Relaxed crystal structures

Fe3TiO6 (R3), relaxed in r2SCAN:
{"group": "R3", "cell": {"a": 5.045, "c": 13.803}, "sites": [["Ti", "3a", 0, 0, 0.147], ["Fe", "3a", 0, 0, 0.3525], ["Fe", "3a", 0, 0, 0.6448], ["Fe", "3a", 0, 0, 0.8565], ["O", "9b", 0.308, 0.0005, 0.2487], ["O", "9b", 0.6814, 0.9832, 0.7522]]}

Ba2FeTiO6 (R-3m), relaxed in r2SCAN:
{"group": "R-3m", "cell": {"a": 5.742, "c": 28.077}, "sites": [["Ba", "6c", 0, 0, 0.1295], ["Ba", "6c", 0, 0, 0.2847], ["Fe", "3a", 0, 0, 0], ["Fe", "3b", 0, 0, 0.5], ["Ti", "6c", 0, 0, 0.4059], ["O", "18h", 0.4804, 0.5196, 0.1262], ["O", "18h", 0.4984, 0.5016, 0.292]]}

Ba4Fe3TiO12 (Cm), relaxed in r2SCAN:
{"group": "Cm", "cell": {"a": 9.931, "b": 5.697, "c": 9.88, "beta": 109.21}, "sites": [["Ba", "2a", 0, 0, 0], ["Ba", "2a", 0.1528, 0, 0.4774], ["Ba", "2a", 0.4119, 0, 0.2474], ["Ba", "2a", 0.5738, 0, 0.7173], ["Fe", "2a", 0.2852, 0, 0.861], ["Fe", "2a", 0.7757, 0, 0.3644], ["Fe", "2a", 0.8834, 0, 0.6419], ["Ti", "2a", 0.6945, 0, 0.0821], ["O", "2a", 0.0913, 0, 0.7392], ["O", "2a", 0.4997, 0, 0.986], ["O", "2a", 0.6637, 0, 0.476], ["O", "2a", 0.8907, 0, 0.2487], ["O", "4b", 0.1701, 0.276, 0.242], ["O", "4b", 0.2487, 0.2509, 0.9896], ["O", "4b", 0.3381, 0.263, 0.7436], ["O", "4b", 0.3934, 0.2833, 0.4952]]}

LiFe2TiO6 (P1), relaxed in r2SCAN:
{"group": "P1", "cell": {"a": 4.912, "b": 4.978, "c": 5.347, "alpha": 62.41, "beta": 89.44, "gamma": 61.57}, "sites": [["Li", "1a", 0, 0, 0], ["Fe", "1a", 0.2228, 0.5599, 0.6407], ["Fe", "1a", 0.725, 0.5632, 0.1463], ["Ti", "1a", 0.5163, 0.9784, 0.5282], ["O", "1a", 0.1243, 0.4296, 0.3706], ["O", "1a", 0.3264, 0.7202, 0.8364], ["O", "1a", 0.4308, 0.7485, 0.3617], ["O", "1a", 0.5882, 0.0603, 0.8431], ["O", "1a", 0.7919, 0.0904, 0.3344], ["O", "1a", 0.928, 0.4917, 0.8253]]}

Ba4Fe3TiO12 (P3m1), relaxed in r2SCAN:
{"group": "P3m1", "cell": {"a": 5.743, "c": 9.706}, "sites": [["Ti", "1a", 0, 0, 0], ["Fe", "1a", 0, 0, 0.2488], ["Fe", "1a", 0, 0, 0.4879], ["Fe", "1a", 0, 0, 0.7411], ["Ba", "1c", "2/3", "1/3", 0.1353], ["Ba", "1b", "1/3", "2/3", 0.3556], ["Ba", "1c", "2/3", "1/3", 0.6338], ["Ba", "1b", "1/3", "2/3", 0.8614], ["O", "3d", 0.1513, 0.8487, 0.128], ["O", "3d", 0.8472, 0.1528, 0.3625], ["O", "3d", 0.1481, 0.8519, 0.6317], ["O", "3d", 0.8515, 0.1485, 0.8668]]}

Sr2FeTiO6 (R-3m), relaxed in r2SCAN:
{"group": "R-3m", "cell": {"a": 5.483, "c": 26.907}, "sites": [["Sr", "6c", 0, 0, 0.1257], ["Sr", "6c", 0, 0, 0.3761], ["Fe", "3a", 0, 0, 0], ["Fe", "3b", 0, 0, 0.5], ["Ti", "6c", 0, 0, 0.2518], ["O", "18h", 0.8313, 0.1687, 0.0433], ["O", "18h", 0.4944, 0.5056, 0.1271]]}

Sr2FeTiO6 (C2/m), relaxed in r2SCAN:
{"group": "C2/m", "cell": {"a": 9.654, "b": 5.549, "c": 9.898, "beta": 111.44}, "sites": [["Sr", "4i", 0.13, 0, 0.3927], ["Sr", "4i", 0.2733, 0, 0.846], ["Fe", "2a", 0, 0, 0], ["Fe", "2d", 0, 0.5, 0.5], ["Ti", "4i", 0.4203, 0, 0.2166], ["O", "4i", 0.227, 0, 0.0891], ["O", "4i", 0.3759, 0, 0.6024], ["O", "8j", 0.0045, 0.2472, 0.8571], ["O", "8j", 0.1138, 0.2714, 0.6307]]}

La3Fe2Ti2O12 (R3), relaxed in r2SCAN:
{"group": "R3", "cell": {"a": 5.522, "c": 27.342}, "sites": [["La", "3a", 0, 0, 0.112], ["La", "3a", 0, 0, 0.281], ["La", "3a", 0, 0, 0.8604], ["Fe", "3a", 0, 0, -0.0047], ["Fe", "3a", 0, 0, 0.495], ["Ti", "3a", 0, 0, 0.4], ["Ti", "3a", 0, 0, 0.5867], ["O", "9b", 0.5436, 0.5707, 0.1226], ["O", "9b", 0.4497, 0.4341, 0.8685], ["O", "9b", 0.5714, 0.56, 0.2809], ["O", "9b", 0.4591, 0.4584, 0.7013]]}
